Relaxed surfaces of Ir2CuO6 (Cmmm)

Miller indices refer to the conventional cell with roughly a = 6.3 Å, b = 19.2 Å, c = 3.1 Å. A slab's termination, or an adsorbate's site, needn't be the most stable one. Unless it was free, the lattice is the bulk crystal's, which may come from another functional.

A (130) slab (12 Cu, 24 Ir and 72 O atoms), relaxed in r2SCAN with the first 66 atoms held:
108
Lattice="3.1285 0 0 0 26.768 0 0 0 30.3448" pbc="T T F"
O 1.564 0.636 11.573
O 1.564 5.133 11.621
O 1.564 9.607 11.609
O 1.564 14.02 11.573
O 1.564 18.517 11.621
O 1.564 22.991 11.609
O 0 2.854 12.089
O 0 7.334 12.07
O 0 11.773 12.092
O 0 16.238 12.089
O 0 20.718 12.07
O 0 25.157 12.092
Ir 1.564 1.994 12.942
Ir 1.564 6.478 12.919
Ir 1.564 15.378 12.942
Ir 1.564 19.862 12.919
Ir 1.564 10.893 12.965
Ir 1.564 24.277 12.965
O 0 1.134 13.795
O 0 5.599 13.791
O 0 10.038 13.813
O 0 14.518 13.795
O 0 18.983 13.791
O 0 23.422 13.813
O 1.564 3.352 14.311
O 1.564 7.765 14.274
O 1.564 12.238 14.262
O 1.564 16.736 14.311
O 1.564 21.149 14.274
O 1.564 25.622 14.262
Ir 0 4.206 15.172
Cu 0 8.66 15.18
Cu 0 13.137 15.165
Ir 0 17.59 15.172
Cu 0 22.044 15.18
Cu 0 26.521 15.165
O 1.564 5.061 16.034
O 1.564 18.445 16.034
O 1.564 0.647 16.07
O 1.564 9.558 16.082
O 1.564 14.031 16.07
O 1.564 22.942 16.082
O 0 11.758 16.532
O 0 25.142 16.532
O 0 2.814 16.554
O 0 7.278 16.55
O 0 16.198 16.554
O 0 20.662 16.55
Ir 1.564 1.934 17.426
Ir 1.564 6.419 17.403
Ir 1.564 10.903 17.38
Ir 1.564 15.318 17.426
Ir 1.564 19.803 17.403
Ir 1.564 24.287 17.38
O 0 1.079 18.274
O 0 5.559 18.256
O 0 10.024 18.252
O 0 14.463 18.274
O 0 18.943 18.256
O 0 23.408 18.252
O 1.564 3.279 18.724
O 1.564 12.19 18.735
O 1.564 16.663 18.724
O 1.564 25.574 18.735
O 1.564 7.777 18.772
O 1.564 21.161 18.772
O 1.564 0.712 7.445
O 1.564 14.096 7.445
O 0 2.952 7.62
O 0 16.336 7.62
Ir 1.564 2.123 8.459
Ir 1.564 15.507 8.459
O 0 1.361 9.487
O 0 14.745 9.487
O 1.564 3.58 9.704
O 1.564 16.964 9.704
O 1.564 12.373 9.844
O 1.564 25.757 9.844
Cu 0 4.262 10.709
Ir 0 13.182 10.688
Cu 0 17.646 10.709
Ir 0 26.566 10.688
Cu 0 8.88 11.096
Cu 0 22.264 11.096
Cu 0 12.974 19.435
Cu 0 26.358 19.435
Cu 0 4.152 19.639
Ir 0 8.615 19.646
Cu 0 17.536 19.639
Ir 0 21.999 19.646
O 1.564 9.47 20.538
O 1.564 22.854 20.538
O 1.564 4.844 20.633
O 1.564 18.228 20.633
O 0 7.084 20.913
O 0 20.467 20.913
O 0 11.995 21.045
O 0 25.379 21.045
Ir 1.564 10.945 21.771
Ir 1.564 24.329 21.771
Ir 1.564 6.286 21.903
Ir 1.564 19.67 21.903
O 0 5.42 22.708
O 0 10.305 22.723
O 0 18.804 22.708
O 0 23.689 22.723
O 1.564 7.636 23.003
O 1.564 21.02 23.003

A (221) slab (20 Cu, 40 Ir and 120 O atoms), relaxed in r2SCAN with the first 74 atoms held:
180
Lattice="8.8674 0 0 4.415 19.5153 0 0 0 26.2467" pbc="T T F"
Ir 2.264 6.736 10.965
Ir 8.905 16.493 10.965
O 9.168 6.678 11.21
O 6.697 7.915 11.24
O 6.941 16.436 11.21
O 4.471 17.673 11.24
Ir 1.16 3.367 11.317
Ir 7.801 13.125 11.317
O 2.264 8.646 11.41
O 8.905 18.404 11.41
O 2.062 0.102 11.478
O 8.703 9.86 11.478
Cu 0.056 0.052 11.682
Cu 6.697 9.81 11.682
O 6.918 0.007 11.887
O 4.691 9.765 11.887
O 4.49 1.268 11.965
Ir 5.594 6.484 12.044
O 11.131 11.026 11.965
Ir 12.235 16.242 12.044
O 8.924 1.942 12.123
O 6.697 11.7 12.123
O 6.496 3.203 12.201
O 4.27 12.961 12.201
Cu 4.49 3.158 12.406
Cu 11.131 12.916 12.406
O 2.484 3.108 12.61
O 9.125 12.866 12.61
O 8.924 4.322 12.678
O 6.697 14.08 12.678
O 4.49 5.053 12.848
Ir 10.027 9.601 12.771
O 11.131 14.81 12.848
Ir 7.801 19.358 12.771
O 2.02 6.289 12.878
O 8.661 16.047 12.878
Ir 8.924 6.232 13.123
Ir 6.697 15.99 13.123
O 6.96 6.175 13.369
O 4.49 7.412 13.399
O 4.734 15.932 13.369
O 11.131 17.169 13.399
Ir 7.82 2.864 13.476
Ir 5.594 12.621 13.476
O 8.924 8.142 13.569
O 6.496 9.356 13.637
O 6.697 17.9 13.569
O 13.137 19.114 13.637
Cu 4.49 9.306 13.84
Cu 11.131 19.064 13.84
O 2.484 9.261 14.046
O 9.125 19.019 14.046
O 2.282 0.764 14.124
O 8.924 10.522 14.124
Ir 3.386 5.98 14.203
Ir 10.027 15.738 14.203
O 6.716 1.439 14.281
O 4.49 11.196 14.281
O 4.288 2.7 14.36
O 10.93 12.457 14.36
Cu 2.282 2.655 14.565
Cu 8.924 12.412 14.565
O 9.144 2.604 14.769
O 6.716 3.818 14.837
O 6.918 12.362 14.769
O 4.49 13.576 14.837
Ir 7.82 9.097 14.93
Ir 5.594 18.855 14.93
O 2.282 4.549 15.007
O 8.68 5.786 15.036
O 8.924 14.307 15.007
O 6.453 15.543 15.036
Ir 6.716 5.729 15.282
Ir 4.49 15.486 15.282
O 5.474 9.528 7.046
O 12.115 19.286 7.046
O 9.258 5.596 7.056
O 7.032 15.353 7.056
O 8.384 2.374 7.626
O 6.157 12.131 7.626
O 2.352 3.817 7.776
O 8.993 13.575 7.776
Cu 9.328 3.908 8.085
Ir 9.714 6.941 8.086
Cu 7.102 13.666 8.085
Ir 7.488 16.699 8.086
Ir 7.857 0.831 8.396
O 4.5 5.341 8.399
Ir 5.631 10.588 8.396
O 11.142 15.099 8.399
O 6.427 7.273 8.591
O 4.201 17.03 8.591
Ir 4.592 7.189 8.838
Ir 11.233 16.947 8.838
O 8.847 8.445 8.85
O 6.621 18.203 8.85
O 2.465 7.147 9.029
O 9.106 16.905 9.029
Ir 3.43 4.003 9.196
Ir 10.071 13.76 9.196
O 4.254 0.608 9.327
O 4.479 9.107 9.288
O 10.895 10.365 9.327
O 11.12 18.865 9.288
Cu 2.388 0.561 9.579
Cu 9.029 10.319 9.579
O 0.302 0.519 9.656
O 6.69 1.757 9.682
O 6.943 10.276 9.656
O 4.464 11.515 9.682
Ir 7.784 7.044 9.868
Ir 5.558 16.801 9.868
O 2.277 2.478 9.954
O 8.716 3.775 9.97
O 8.918 12.236 9.954
O 6.49 13.533 9.97
Cu 6.8 3.651 10.282
Cu 4.574 13.409 10.282
O 4.759 3.51 10.371
O 11.4 13.268 10.371
O 2.284 4.834 10.519
O 8.925 14.592 10.519
Ir 5.578 0.329 10.587
O 6.7 5.57 10.649
Ir 3.352 10.086 10.587
O 4.474 15.327 10.649
O 4.212 6.777 10.713
O 10.853 16.535 10.713
O 4.77 5.673 15.485
O 11.411 15.431 15.486
O 2.305 6.874 15.624
O 8.946 16.632 15.624
Ir 5.639 2.369 15.663
O 6.732 7.624 15.72
Ir 3.413 12.127 15.663
O 4.506 17.381 15.72
O 4.264 8.924 15.901
O 10.905 18.682 15.901
Cu 2.276 8.793 15.952
Cu 8.917 18.55 15.952
O 9.232 8.786 16.151
O 7.005 18.544 16.151
O 0.087 0.225 16.323
O 6.728 9.983 16.323
Ir 10.056 5.434 16.477
Ir 7.83 15.192 16.477
O 4.568 0.92 16.57
O 2.085 2.135 16.569
Cu 8.874 2.128 16.631
O 11.209 10.678 16.57
Cu 6.648 11.886 16.631
O 8.727 11.893 16.569
O 6.971 2.083 16.898
O 4.745 11.841 16.898
O 4.52 3.32 16.963
O 9.118 3.977 17.038
O 11.161 13.078 16.963
O 6.892 13.735 17.037
O 6.423 5.286 17.145
Ir 5.617 8.428 17.088
O 4.197 15.043 17.145
Ir 12.258 18.186 17.088
Ir 4.483 5.246 17.355
Ir 11.124 15.003 17.355
O 2.649 5.128 17.687
O 9.366 6.608 17.709
O 9.29 14.886 17.687
O 7.139 16.365 17.709
Ir 3.358 1.776 17.841
O 4.553 7.078 17.841
Ir 9.999 11.533 17.841
O 11.195 16.836 17.841
Cu 8.727 8.304 17.937
Cu 6.501 18.061 17.937
O 6.882 8.402 18.382
O 4.656 18.159 18.383
O 2.792 0.208 18.536
O 9.434 9.966 18.536
O 3.502 2.789 19.216
O 10.144 12.546 19.216
